Relaxed point defects in Ba3ZnO4 (Pmc21)

Each is one defect in a periodic cell, named by the atoms that it adds and removes. Nearby atoms may have rearranged, and its site needn't be the most stable one. Unless it was free, the lattice is the bulk crystal's, which may come from another functional.

One interstitial O atom (Ba24O33Zn8), relaxed in r2SCAN with the lattice free:
65
Lattice="0 11.6357 0.0065 -8.9821 -5.8149 5.8551 -17.9642 -11.624 23.427" pbc="T T T"
O -4.477 1.288 2.955
Ba -4.477 4.329 3.053
Ba -4.477 -1.478 3.271
O -4.477 4.61 5.757
Zn -8.978 -4.5 5.925
O -7.094 -3.953 5.874
Ba -7.176 -1.353 5.945
Zn -8.993 1.34 5.928
O -7.114 1.872 5.859
Ba -7.123 4.45 5.97
O -8.973 -5.755 7.431
O -8.984 0.091 7.439
O -7.103 -1.846 8.748
O -10.85 -1.843 8.796
Zn -8.974 -1.297 8.848
O -7.079 3.962 8.798
Ba -10.804 -4.428 8.907
Ba -7.096 -4.42 8.875
Ba -10.814 1.403 8.904
Ba -7.099 1.379 8.886
O -10.828 3.987 8.887
Zn -8.949 4.519 8.871
O -8.959 -0.062 10.374
O -8.91 5.785 10.373
O -10.823 -3.943 11.714
O -10.842 1.868 11.735
O -13.459 -6.949 11.754
Ba -13.459 -4.22 11.806
Ba -10.813 -1.365 11.825
Ba -13.459 1.425 11.822
Ba -10.761 4.468 11.806
Ba -13.459 -7.268 14.422
O -13.459 -4.548 14.458
O -13.459 1.151 14.475
Ba -13.459 -1.497 14.805
O -13.459 -6.997 16.911
O -13.459 -1.159 17.535
Zn -17.925 -10.29 17.639
O -16.051 -9.735 17.608
Zn -17.941 -4.494 17.641
O -16.045 -3.964 17.601
Ba -16.104 -7.171 17.678
Ba -16.08 -1.357 17.694
O -17.935 -11.538 19.149
O -17.946 -5.749 19.148
O -19.84 -7.668 20.508
O -19.816 -1.84 20.465
O -16.069 -1.837 20.513
Ba -19.82 -10.251 20.596
Ba -16.105 -10.227 20.614
O -16.09 -7.643 20.597
Zn -17.969 -7.111 20.581
Ba -19.823 -4.415 20.592
Ba -16.115 -4.422 20.624
Zn -17.945 -1.291 20.564
O -18.009 -5.845 22.083
O -17.96 -0.056 22.091
O -19.856 -9.779 23.456
Ba -19.821 -7.172 23.549
O -19.85 -3.914 23.47
Ba -19.796 -1.35 23.54
Ba -22.441 -10.154 23.644
Ba -22.441 -4.25 23.613
O -22.441 -12.877 24.22
O -22.441 -4.603 26.317
